Relaxed structures from a DFT study of the reaction Si-CH3 + H2 → Si-H + CH4 of one molecule with one Si-CH3 bond in organosilicate glass (SiCOH) with one methyl group to each Si (modelled as Si22C22O33H66)

They can include metastable forms, forms that only their symmetry keeps from distorting, and reference structures, such as a clean host or a free molecule. Many lattices were held, and may come from another functional. Learned potentials proposed many of the starting structures, and made any amorphous part.

A cell of the film with the gas or its products, at a minimum along the reaction's path (22 C, 68 H, 33 O and 22 Si atoms), relaxed in r2SCAN+rVV10:
145
Lattice="11.7805 -0.0868 0.4694 -0.0951 12.0112 -0.5051 0.4679 -0.5009 11.1745" pbc="T T T"
O 1.238 5.671 -0.108
O 0.847 10.66 0.335
C 10.62 3.722 0.482
H 10.2 4.727 0.49
H 9.818 2.989 0.557
C 10.473 0.151 0.663
H 10.934 1.139 0.723
Si 2.612 5.722 0.758
H 7.934 9.162 0.777
Si 2.414 10.813 0.757
H 5.544 9.067 1.016
H 2.66 1.255 1.115
O 2.936 7.268 1.112
C 8.849 8.656 1.099
O 7.368 2.747 1.232
H 7.239 11.757 1.21
H 11.29 3.617 1.334
H 8.556 7.744 1.629
H 10.115 -0.111 1.665
C 2.99 0.486 1.818
H 4.084 0.527 1.838
H 5.765 7.493 1.787
H 9.362 9.314 1.802
C 5.328 8.49 1.922
O 2.725 9.756 1.952
H 2.288 3.664 2.084
H 0.71 1.703 2.173
Si 3.504 8.341 2.206
C 2.489 4.718 2.296
H 6.041 0.665 2.479
H 8.857 4.382 2.528
H 6.27 11.018 2.506
C 6.832 -0.066 2.671
Si 7.815 3.345 2.674
H 2.623 0.734 2.816
H 3.44 4.761 2.839
H 5.902 4.83 2.833
H 5.844 8.964 2.762
H 0.266 3.215 2.989
H 1.708 5.085 2.968
H 10.805 1.94 3.082
H 11.242 9.115 3.122
C 11.843 2.056 3.402
O 8.488 2.104 3.501
C 6.32 4.059 3.494
O 9.209 11.619 3.511
H 5.542 3.308 3.671
Si 8.014 0.596 3.909
C 3.124 7.814 3.938
H 9.77 8.509 3.911
C 10.652 9.141 4.045
H 2.046 7.683 4.086
H 3.621 6.874 4.195
H 3.408 11.219 4.266
H 6.569 4.519 4.455
Si 10.245 10.869 4.532
H 4.633 0.554 4.586
Si 0.233 1.402 4.595
H 3.468 8.574 4.65
O 11.63 11.716 4.562
H 11.257 8.698 4.844
H 0.247 4.923 4.892
H 7.456 8.927 4.904
O 1.716 1.618 5.215
C 4.046 -0.01 5.317
H 4.079 4.947 5.282
O 7.3 0.713 5.368
H 1.337 9.967 5.444
H 6.551 10.345 5.452
H 4.647 11.524 5.508
H 1.525 5.861 5.68
H 1.51 4.091 5.815
C 0.879 4.984 5.785
C 7.101 9.463 5.793
O 10.896 2.031 5.989
O 9.556 10.908 6.014
Si 2.865 1.069 6.228
C 4.387 5.071 6.324
H 7.784 6.45 6.289
H 6.404 8.804 6.319
O 6.145 2.85 6.437
H 5.255 5.736 6.351
H 1.588 8.607 6.546
C 1.191 9.623 6.473
Si 7.155 1.615 6.697
O 3.567 2.393 6.845
H 3.566 5.556 6.862
Si 8.533 9.959 6.854
Si 4.772 3.446 7.09
H 11.893 9.487 7.128
O 8.571 2.186 7.186
C 7.981 6.177 7.332
O 9.38 8.663 7.32
Si 10.173 2.329 7.405
H 8.221 5.111 7.358
O 2.182 0.256 7.458
O 10.816 6.501 7.624
Si 11.57 5.057 7.725
Si 1.99 10.799 7.65
O 6.497 0.675 7.844
O 10.439 3.893 7.763
H 7.065 6.335 7.908
Si 9.382 7.182 7.987
H 5.133 7.895 7.965
O 3.499 10.307 8.043
O 8.047 10.785 8.174
H 10.664 0.173 8.435
H 1.524 7.966 8.535
C 10.781 1.221 8.728
O 4.993 3.632 8.685
O 0.617 5.063 8.658
H 2.947 6.943 8.809
H 11.842 1.393 8.935
C 5.39 8.321 8.94
H 7.561 3.853 9.014
H 6.479 8.431 8.992
O 1.13 10.987 9.013
Si 7.027 -0.143 9.145
Si 4.555 9.947 9.228
H 2.247 2.735 9.33
C 2.06 7.377 9.283
O 5.669 11.132 9.308
O 9.302 7.367 9.601
H 10.222 1.376 9.652
H 5.098 7.592 9.704
H 3.091 1.25 9.78
Si 0.968 6.046 9.915
C 7.963 3.771 10.025
H 9.053 3.752 9.96
C 2.904 2.284 10.082
H 2.393 8.043 10.079
O 7.691 0.88 10.204
Si 4.475 3.24 10.178
O 11.236 9.057 10.33
H 7.677 4.684 10.564
H 11.646 3.066 10.734
O 3.803 9.912 10.655
Si 10.338 7.78 10.793
Si 12.046 10.401 10.763
Si 7.275 2.307 10.894
O 5.644 2.383 10.922
H 2.349 2.279 11.025
O 4.286 4.64 10.998
O 11.373 6.545 11.036
H 10.079 -0.287 11.166

A cell of the film after the reaction, with the volatile product taken out (21 C, 64 H, 33 O and 22 Si atoms), relaxed in r2SCAN+rVV10:
140
Lattice="11.7805 -0.0868 0.4694 -0.0951 12.0112 -0.5051 0.4679 -0.5009 11.1745" pbc="T T T"
O 1.038 5.573 0.063
O 0.806 10.712 0.347
C 10.428 0.213 0.636
H 10.879 1.21 0.651
Si 2.391 10.803 0.722
Si 2.508 5.688 0.763
H 7.883 9.349 0.819
H 2.668 1.227 0.987
H 5.462 8.876 1
O 2.748 7.242 1.15
C 8.754 8.787 1.169
H 7.104 11.613 1.211
O 7.055 2.729 1.333
H 10.075 -0.012 1.648
C 3.028 0.483 1.704
H 4.121 0.518 1.667
H 9.411 3.605 1.712
H 8.385 7.896 1.687
H 5.591 7.318 1.824
C 5.215 8.344 1.925
H 9.282 9.412 1.89
O 2.692 9.762 1.933
H 2.482 3.561 2.035
H 0.788 1.73 2.198
Si 3.384 8.308 2.216
C 6.651 11.82 2.186
C 2.669 4.616 2.255
Si 8.178 3.192 2.424
H 5.976 0.568 2.532
H 3.7 4.688 2.623
H 6.17 10.911 2.553
H 2.71 0.775 2.708
H 5.762 8.816 2.748
H 7.267 5.435 2.895
H 10.847 1.887 2.987
H 0.223 3.228 2.961
H 1.999 4.918 3.066
H 11.261 9.047 3.177
O 8.55 1.9 3.347
C 11.852 2.059 3.377
C 7.508 4.546 3.489
O 9.144 11.448 3.512
Si 7.989 0.468 3.868
H 6.6 4.216 4.006
C 2.973 7.824 3.954
H 9.788 8.44 3.958
H 1.89 7.746 4.097
C 10.668 9.074 4.098
H 3.421 6.861 4.216
H 3.347 11.222 4.236
H 8.238 4.835 4.255
Si 10.232 10.806 4.548
O 11.584 11.706 4.513
H 4.588 0.547 4.572
Si 0.182 1.393 4.573
H 3.353 8.568 4.665
H 11.269 8.634 4.901
H 7.446 8.926 4.952
H 4.069 4.859 5.101
H 0.467 5.007 5.099
O 1.65 1.614 5.225
C 3.99 -0.017 5.295
O 7.308 0.688 5.331
H 1.323 9.913 5.442
H 6.558 10.373 5.448
H 4.582 11.503 5.486
C 7.088 9.492 5.821
O 10.821 1.992 5.966
H 5.411 5.587 6.007
O 9.573 10.887 6.046
C 0.962 5.033 6.077
C 4.467 5.041 6.104
H 1.614 5.911 6.092
Si 2.821 1.069 6.213
H 1.581 4.134 6.163
O 6.117 2.807 6.353
H 7.643 6.549 6.427
H 6.372 8.86 6.354
C 1.075 9.655 6.476
H 3.758 5.679 6.638
H 1.339 8.606 6.636
Si 7.114 1.575 6.66
O 3.536 2.405 6.798
Si 8.514 9.983 6.894
Si 4.758 3.453 6.984
H 11.77 9.658 7.063
O 8.514 2.134 7.205
Si 10.113 2.338 7.38
H 8.195 5.148 7.351
C 7.91 6.201 7.432
O 9.322 8.683 7.41
O 2.156 0.26 7.458
O 10.314 3.927 7.65
Si 1.923 10.8 7.64
O 10.747 6.518 7.728
O 6.422 0.654 7.807
Si 11.457 5.056 7.855
H 5.104 7.873 7.882
O 3.42 10.255 8.004
H 7.019 6.265 8.062
Si 9.313 7.207 8.087
O 8.022 10.847 8.19
H 10.617 0.279 8.612
O 4.955 3.718 8.574
H 1.405 7.763 8.569
C 10.775 1.35 8.772
H 11.849 1.515 8.903
H 2.772 6.663 8.853
C 5.313 8.268 8.88
H 6.399 8.369 8.989
O 1.081 10.994 9.013
Si 6.939 -0.136 9.134
H 7.795 3.805 9.088
Si 4.483 9.892 9.181
H 2.108 2.836 9.252
C 1.93 7.178 9.33
O 5.594 11.083 9.258
O 12.059 4.861 9.36
H 3 1.348 9.588
H 4.979 7.519 9.606
H 10.274 1.629 9.704
O 9.238 7.397 9.701
C 2.811 2.363 9.946
Si 4.368 3.34 10.047
Si 0.774 5.955 10.08
H 2.334 7.869 10.073
O 7.525 0.902 10.226
C 7.988 3.757 10.162
H 9.074 3.728 10.308
O 11.186 9.078 10.394
H 7.62 4.691 10.605
O 3.728 9.832 10.607
O 5.512 2.496 10.842
O 4.106 4.747 10.838
Si 12.001 10.435 10.777
H 2.306 2.304 10.916
Si 7.128 2.325 10.934
Si 10.26 7.835 10.898
H 10.032 -0.262 11.139
O 11.255 6.585 11.223

A cell of the film after the reaction, with the volatile product taken out (21 C, 64 H, 33 O and 22 Si atoms), relaxed in r2SCAN+rVV10:
140
Lattice="11.7805 -0.0868 0.4694 -0.0951 12.0112 -0.5051 0.4679 -0.5009 11.1745" pbc="T T T"
O 1.037 5.564 0.07
O 0.809 10.724 0.347
C 10.419 0.202 0.62
H 10.861 1.203 0.636
Si 2.396 10.81 0.714
Si 2.504 5.689 0.774
H 7.882 9.321 0.843
H 5.447 8.937 0.913
H 2.685 1.231 0.969
O 2.737 7.247 1.148
C 8.769 8.782 1.188
H 7.097 11.606 1.23
O 7.034 2.72 1.35
H 10.061 -0.025 1.63
H 5.591 7.335 1.64
C 3.038 0.489 1.691
H 4.131 0.52 1.661
H 9.387 3.612 1.73
H 8.425 7.892 1.726
C 5.232 8.356 1.816
H 9.295 9.429 1.891
O 2.703 9.769 1.925
H 2.491 3.571 2.063
H 0.773 1.701 2.19
Si 3.414 8.318 2.184
C 6.647 11.805 2.208
C 2.667 4.629 2.275
Si 8.155 3.192 2.44
H 5.958 0.54 2.561
H 3.696 4.715 2.647
H 5.82 8.775 2.639
H 6.183 10.887 2.577
H 2.714 0.787 2.691
H 0.241 3.219 2.935
H 7.245 5.434 2.902
H 10.838 1.898 2.976
H 1.991 4.933 3.08
H 11.256 9.042 3.171
O 8.532 1.902 3.364
C 11.846 2.053 3.363
C 7.48 4.547 3.501
O 9.147 11.451 3.519
Si 7.985 0.464 3.884
C 3.075 7.838 3.938
H 6.567 4.219 4.01
H 9.791 8.439 3.97
H 2.001 7.718 4.115
C 10.673 9.073 4.099
H 3.568 6.896 4.195
H 3.323 11.265 4.204
H 8.204 4.836 4.272
Si 10.238 10.805 4.55
O 11.586 11.711 4.516
H 4.556 0.599 4.558
H 3.446 8.604 4.63
H 11.281 8.636 4.896
Si 11.943 1.314 5.038
H 7.447 8.921 4.968
H 4.052 4.868 5.12
H 0.453 5.037 5.102
O 1.619 1.644 5.24
C 3.964 0.02 5.273
O 7.307 0.674 5.35
H 1.352 9.898 5.432
H 6.553 10.359 5.483
H 4.562 11.531 5.452
C 7.097 9.481 5.844
O 10.781 1.996 5.94
H 5.41 5.582 6.015
O 9.585 10.88 6.05
H 1.567 4.133 6.141
C 0.956 5.039 6.077
C 4.462 5.044 6.12
H 1.617 5.91 6.104
Si 2.796 1.087 6.214
O 6.092 2.789 6.36
H 6.395 8.841 6.386
H 7.619 6.574 6.458
C 1.102 9.637 6.466
H 1.389 8.595 6.629
Si 7.102 1.569 6.673
H 3.763 5.687 6.661
O 3.51 2.417 6.813
Si 8.528 9.98 6.905
Si 4.744 3.452 6.995
H 11.796 9.617 7.047
O 8.495 2.146 7.215
H 8.203 5.156 7.335
Si 10.098 2.339 7.368
C 7.911 6.203 7.447
O 9.338 8.682 7.424
O 2.143 0.258 7.451
O 10.312 3.925 7.646
Si 1.928 10.796 7.633
O 6.42 0.646 7.824
O 10.75 6.515 7.751
Si 11.457 5.05 7.861
H 5.079 7.861 7.866
O 3.431 10.273 7.998
H 7.032 6.243 8.096
Si 9.316 7.207 8.103
O 8.044 10.854 8.197
H 10.638 0.272 8.572
O 4.946 3.717 8.585
H 1.385 7.742 8.563
C 10.775 1.343 8.748
H 11.846 1.526 8.885
H 2.761 6.656 8.851
C 5.287 8.246 8.869
H 6.373 8.323 8.989
O 1.079 10.977 9.003
Si 6.949 -0.146 9.145
H 7.783 3.804 9.11
Si 4.485 9.882 9.174
H 2.09 2.855 9.27
C 1.918 7.169 9.328
O 5.617 11.05 9.265
O 12.064 4.842 9.364
H 2.976 1.357 9.581
H 4.931 7.5 9.587
H 10.267 1.601 9.682
O 9.233 7.4 9.716
C 2.795 2.369 9.953
Si 4.359 3.334 10.058
Si 0.77 5.941 10.084
H 2.319 7.869 10.064
O 7.523 0.892 10.243
C 7.983 3.745 10.182
H 9.069 3.7 10.32
O 11.197 9.062 10.405
H 7.631 4.68 10.635
O 3.723 9.828 10.597
O 5.501 2.483 10.847
Si 12.003 10.429 10.773
H 2.295 2.299 10.925
Si 7.117 2.314 10.949
O 4.105 4.74 10.854
Si 10.263 7.825 10.91
H 10.026 -0.284 11.119
O 11.249 6.567 11.226

A cell of the film after the gas was taken out (22 C, 66 H, 33 O and 22 Si atoms), relaxed in r2SCAN+rVV10:
143
Lattice="11.7805 -0.0868 0.4694 -0.0951 12.0112 -0.5051 0.4679 -0.5009 11.1745" pbc="T T T"
O 1.064 5.52 -0.019
O 0.838 10.716 0.262
C 10.446 0.172 0.513
H 10.892 1.171 0.524
Si 2.424 10.776 0.638
Si 2.529 5.638 0.693
H 7.902 9.283 0.72
H 2.776 1.198 0.926
H 5.457 8.894 0.856
O 2.769 7.194 1.07
C 8.789 8.752 1.078
H 7.233 11.654 1.077
O 7.203 2.682 1.194
H 10.219 3.578 1.154
H 9.285 5.074 1.242
H 10.086 -0.045 1.525
C 3.097 0.437 1.643
H 4.191 0.434 1.628
H 5.635 7.325 1.647
H 8.445 7.864 1.62
C 9.584 4.185 1.808
C 5.242 8.34 1.777
H 9.305 9.408 1.781
O 2.702 9.717 1.839
H 2.536 3.518 1.978
H 0.756 1.464 2.079
Si 3.42 8.273 2.113
C 6.762 11.822 2.051
C 2.676 4.581 2.197
H 6.053 0.535 2.403
Si 8.107 3.259 2.428
H 6.322 10.884 2.398
H 2.77 0.732 2.643
H 10.208 4.527 2.642
H 3.691 4.693 2.597
H 5.799 8.808 2.595
C 0.131 2.008 2.788
H 0.415 3.063 2.767
H 10.874 1.849 2.926
H 6.712 5.224 2.946
H 1.972 4.864 2.986
H 11.279 9.022 3.091
O 8.602 1.947 3.28
O 9.225 11.49 3.426
C 7.027 4.325 3.491
Si 8.058 0.494 3.763
H 6.127 3.781 3.798
H 9.782 8.433 3.839
C 3.062 7.791 3.863
H 1.985 7.677 4.032
C 10.67 9.05 4.002
H 3.547 6.845 4.121
H 3.386 11.202 4.139
H 7.542 4.641 4.404
H 4.628 0.526 4.479
Si 0.233 1.335 4.488
Si 10.263 10.784 4.471
O 11.639 11.648 4.491
H 3.432 8.551 4.561
H 11.249 8.59 4.811
H 7.482 8.894 4.846
H 0.487 5.027 5.007
O 1.694 1.585 5.143
H 4.069 4.856 5.092
C 4.033 -0.042 5.2
O 7.327 0.673 5.21
H 1.373 9.85 5.343
H 6.577 10.318 5.375
H 4.627 11.471 5.384
C 7.117 9.435 5.729
O 10.863 1.974 5.842
H 1.578 4.069 6.021
C 0.992 4.993 5.98
H 5.431 5.562 5.981
H 1.677 5.845 6.025
O 9.577 10.854 5.956
Si 2.864 1.034 6.13
C 4.489 5.015 6.09
H 6.407 8.782 6.245
O 6.148 2.77 6.3
H 7.649 6.536 6.362
C 1.112 9.605 6.377
H 1.362 8.555 6.55
Si 7.15 1.532 6.56
O 3.568 2.366 6.733
H 3.793 5.642 6.653
Si 8.538 9.929 6.805
Si 4.791 3.411 6.935
H 11.807 9.622 6.952
O 8.557 2.084 7.095
H 8.239 5.116 7.237
Si 10.155 2.297 7.263
C 7.946 6.163 7.349
O 9.369 8.637 7.308
O 2.202 0.21 7.366
Si 1.961 10.748 7.542
O 10.35 3.883 7.553
O 10.786 6.474 7.643
O 6.473 0.583 7.692
Si 11.494 5.01 7.765
H 5.163 7.838 7.806
O 3.454 10.197 7.91
H 7.07 6.202 8.004
Si 9.354 7.167 7.997
O 8.045 10.772 8.114
H 10.685 0.229 8.471
O 4.993 3.651 8.528
H 1.454 7.683 8.457
C 10.826 1.3 8.646
H 11.898 1.478 8.786
H 2.829 6.616 8.817
C 5.352 8.231 8.81
H 6.436 8.328 8.941
O 1.117 10.946 8.913
Si 6.974 -0.189 9.034
H 7.731 3.775 8.951
Si 4.515 9.854 9.094
H 2.168 2.748 9.201
O 5.617 11.053 9.165
O 12.094 4.811 9.272
C 1.963 7.129 9.252
H 5 7.481 9.527
H 3.064 1.267 9.551
H 10.315 1.559 9.577
O 9.279 7.365 9.61
C 2.868 2.283 9.903
Si 4.417 3.274 10.005
C 8.017 3.712 10.003
Si 0.805 5.904 9.995
H 2.331 7.847 9.988
O 7.57 0.86 10.107
H 9.11 3.656 10.051
O 11.24 9.029 10.314
H 7.711 4.649 10.485
O 3.753 9.803 10.517
Si 12.036 10.402 10.68
Si 7.2 2.284 10.827
O 5.578 2.454 10.798
O 4.136 4.683 10.786
Si 10.299 7.795 10.811
H 2.354 2.223 10.869
H 10.054 -0.314 11.01
O 11.283 6.535 11.135

A cell of the film with the gas or its products, at a minimum along the reaction's path (22 C, 68 H, 33 O and 22 Si atoms), relaxed in r2SCAN+rVV10:
145
Lattice="11.0894 -0.0019 -0.0105 -0.0254 12.0279 0.3979 -0.02 0.3939 12.4046" pbc="T T T"
C 5.815 2.074 0.222
Si 4.702 3.539 0.153
C 0.764 2.832 0.275
O 1.277 7.112 0.296
H 10.811 2.865 0.591
O 5.527 4.861 0.641
O 6.077 7.405 0.941
Si 6.279 9.034 1.058
H 6.176 1.919 1.244
O 3.441 3.323 1.159
O 3.621 6.573 1.273
H 3.9 9.551 1.41
Si 5.18 6.186 1.525
Si 1.879 3.478 1.585
Si 2.038 6.567 1.634
H 9.463 4.274 1.849
H 8.974 2.569 1.87
O 1.556 5.042 1.931
H 9.998 7.166 1.9
O 7.667 9.296 1.889
C 4.826 9.76 1.959
H 7.771 3.835 2.133
H 4.922 10.846 2.059
H 10.716 12.077 2.076
H 8.456 6.355 2.196
H 0.875 10.833 2.165
C 8.808 3.547 2.338
C 9.211 7.008 2.641
H 1.097 0.322 2.676
H 1.918 8.696 2.842
C 0.35 11.595 2.753
H 7.406 12.081 2.879
O 1.671 2.643 2.963
H 4.722 9.34 2.967
C 1.72 7.648 3.087
Si 8.47 8.616 3.128
C 5.463 5.856 3.314
H 6.088 0.601 3.506
H 9.646 6.484 3.495
H 0.696 7.583 3.462
H 4.859 4.993 3.621
H 6.505 5.637 3.562
O 9.649 9.609 3.595
H 5.158 6.712 3.925
H 2.395 7.379 3.908
C 6.967 12.014 3.882
H 6.668 10.972 4.034
Si 9.126 3.435 4.152
Si 10.561 10.821 4.161
O 7.394 8.42 4.344
Si 1.187 2.939 4.493
O 10.719 3.376 4.466
O 8.37 2.138 4.746
H 2.149 5.195 4.683
Si 8.189 0.531 4.773
O 8.511 4.722 4.927
O 9.621 11.888 4.942
H 3.85 11.995 5.027
H 4.421 1.558 5.179
H 3.312 3.952 5.161
C 2.259 4.252 5.227
O 0.53 10.209 5.241
O 1.331 1.547 5.32
C 4.002 0.603 5.514
H 10.338 7.345 5.602
H 0.042 5.774 5.808
Si 7.289 8.229 5.955
H 4.85 8.122 6.131
C 10.374 6.44 6.219
H 5.425 9.801 6.232
H 2.037 4.426 6.282
Si 8.735 5.586 6.286
Si 2.38 0.849 6.354
O 7.517 6.67 6.359
H 1.739 7.876 6.356
C 5.633 8.771 6.538
O 8.484 9.118 6.609
H 4.719 12.162 6.565
O 7.586 12.169 6.636
Si 0.901 10.137 6.822
H 10.995 3.464 7.114
C 1.913 8.627 7.132
H 2.979 8.868 7.143
H 10.706 6.731 7.219
O 1.738 11.461 7.249
H 0.33 3.852 7.598
O 8.613 4.592 7.567
H 5.572 8.722 7.631
O 2.573 1.803 7.656
O 10.636 10.124 7.712
H 3.196 6.038 7.891
H 4.546 4.902 8.038
Si 9.16 9.56 8.009
O 9.15 1.16 8.148
H 1.649 8.182 8.095
Si 7.86 12.217 8.232
H 6.005 1.695 8.259
C 3.926 5.615 8.592
C 6.355 0.751 8.692
O 8.254 10.704 8.713
H 4.576 6.429 8.929
O 9.208 8.296 9.002
H 5.524 12.044 8.983
O 0.446 1.574 9.227
Si 1.997 2.024 9.163
Si 8.846 4.618 9.18
Si 9.944 1.693 9.469
O 2.098 3.617 9.488
O 9.896 5.814 9.526
O 9.527 3.243 9.692
H 6.781 5.824 9.724
H 3.296 8.651 9.697
H 6.518 0.906 9.763
H 6.528 4.081 9.781
Si 3.07 4.81 10.01
C 7.238 4.876 10.03
Si 9.918 7.333 10.097
O 0.39 7.782 10.237
C 3 1.016 10.338
H 4.05 1.318 10.296
H 2.917 11.987 10.452
O 2.16 5.885 10.826
C 3.054 8.609 10.764
C 9.494 0.705 10.963
O 4.144 4.156 11.042
H 7.35 4.9 11.119
Si 1.698 7.418 11.127
H 2.771 9.618 11.084
H 8.444 0.844 11.24
H 7.246 9.736 11.194
H 5.52 10.136 11.212
H 9.632 11.662 11.194
H 3.957 8.319 11.312
H 2.658 1.111 11.373
H 7.968 7.283 11.599
C 9.046 7.433 11.703
H 10.103 1.011 11.818
H 0.818 3.798 11.75
C 6.448 10.19 11.79
H 6.697 11.25 11.913
H 6.667 2.608 11.98
H 9.208 8.396 12.196
H 5.272 1.558 12.313
H 9.425 6.652 12.37
H 0.986 2.181 12.46

A cell of the film with the gas or its products, at a minimum along the reaction's path (22 C, 68 H, 33 O and 22 Si atoms), relaxed in r2SCAN+rVV10:
145
Lattice="11.0894 -0.0019 -0.0105 -0.0254 12.0279 0.3979 -0.02 0.3939 12.4046" pbc="T T T"
H 4.73 0.958 0.047
H 6.267 1.846 0.071
Si 4.362 3.363 0.319
C 5.272 1.782 0.525
O 5.251 4.582 0.941
O 5.971 7.126 0.875
Si 6.259 8.747 0.971
O 2.933 3.304 1.094
H 3.886 9.439 1.178
Si 1.356 3.626 1.337
O 3.505 6.468 1.485
Si 1.902 6.659 1.542
H 5.401 1.535 1.582
H 10.959 0.102 1.706
O 1.181 5.207 1.714
Si 5.054 6.029 1.661
C 4.804 9.597 1.756
H 4.984 10.676 1.821
O 7.579 8.984 1.901
H 9.007 2.634 2.121
H 9.336 4.37 2.116
H 9.815 6.89 2.246
H 0.882 10.701 2.192
H 7.672 3.779 2.326
H 7.404 0.205 2.417
O 0.856 2.759 2.622
C 8.723 3.591 2.577
H 1.29 0.12 2.759
H 0.46 8.237 2.783
H 4.633 9.231 2.775
C 0.455 11.517 2.784
C 1.451 7.798 2.913
H 8.39 6.187 3.007
H 2.174 8.618 2.967
C 9.162 6.95 3.119
Si 8.384 8.604 3.253
H 6.043 0.596 3.488
C 5.46 5.952 3.453
O 9.519 9.729 3.471
H 6.464 5.581 3.669
C 6.946 12.052 3.804
H 3.162 3.824 3.931
H 5.383 6.948 3.901
H 1.457 7.287 3.881
H 6.688 10.99 3.868
H 4.754 5.301 3.978
H 9.758 6.703 4.004
Si 10.504 10.831 4.13
Si 0.948 2.961 4.241
Si 8.986 3.452 4.401
H 2.101 5.164 4.389
O 7.31 8.635 4.487
C 2.34 4.119 4.596
Si 8.134 0.501 4.75
O 10.578 3.445 4.756
H 4.343 1.381 4.907
O 1.3 1.53 4.931
O 8.246 2.106 4.905
O 9.603 11.967 4.861
H 3.771 11.759 4.958
O 8.295 4.654 5.243
O 0.328 10.121 5.283
C 3.894 0.484 5.35
H 2.694 4.038 5.625
Si 2.263 0.913 6.088
Si 7.216 8.345 6.084
H 2.376 8.404 6.143
H 0.732 6.273 6.231
O 7.199 6.739 6.369
H 4.809 8.534 6.359
Si 8.349 5.604 6.55
H 5.587 10.125 6.496
H 4.572 12.136 6.496
H 9.65 6.271 6.636
O 7.535 11.964 6.562
O 8.565 8.969 6.749
C 5.675 9.068 6.76
Si 0.838 10.193 6.824
H 0.562 4.653 6.951
H 2.094 5.544 7.115
C 1.011 5.64 7.076
C 2.1 8.878 7.09
O 1.493 11.65 7.13
O 2.505 1.996 7.283
H 3.004 9.308 7.527
H 1.728 8.102 7.761
O 8.069 4.747 7.901
H 5.648 8.977 7.852
O 10.687 10.025 7.854
O 9.036 1.19 7.963
H 0.644 6.08 8.003
H 3.865 6.213 8.061
Si 9.192 9.496 8.141
H 5.907 1.58 8.177
Si 7.806 12.147 8.155
H 5.041 4.913 8.284
C 6.292 0.653 8.617
O 0.293 2.171 8.664
O 8.279 10.694 8.738
Si 1.904 2.257 8.777
C 4.416 5.641 8.813
H 5.486 11.916 8.937
Si 9.907 1.796 9.198
O 2.316 3.758 9.226
O 9.18 8.305 9.23
H 5.088 6.335 9.325
Si 8.6 4.644 9.444
H 3.54 8.455 9.477
O 9.777 5.757 9.646
H 6.474 0.835 9.682
O 9.2 3.164 9.706
C 2.565 1.002 9.96
H 3.658 1.049 10.001
Si 3.269 4.815 9.997
H 2.251 12.025 10.03
O 0.483 7.65 10.074
Si 9.99 7.275 10.193
H 6.428 4.205 10.481
C 3.171 8.611 10.493
C 9.97 0.541 10.553
H 2.853 9.654 10.592
H 10.421 11.653 10.581
C 7.253 4.899 10.663
H 6.841 5.912 10.654
O 2.338 5.904 10.773
H 2.185 1.151 10.977
Si 1.832 7.441 10.955
H 5.736 9.845 11.047
O 4.093 3.997 11.136
H 4.005 8.443 11.184
H 7.411 9.294 11.183
H 8.936 12.297 11.281
H 10.523 0.882 11.431
H 0.539 4.217 11.416
H 7.627 4.711 11.676
C 6.612 9.833 11.702
H 6.945 10.871 11.817
C 9.416 7.392 11.936
H 0.543 2.543 11.977
H 8.344 7.2 12.039
C 0.327 3.573 12.274
H 9.633 8.372 12.373
H 10.344 3.635 12.477
H 9.947 6.637 12.527
O 1.428 7.684 12.515
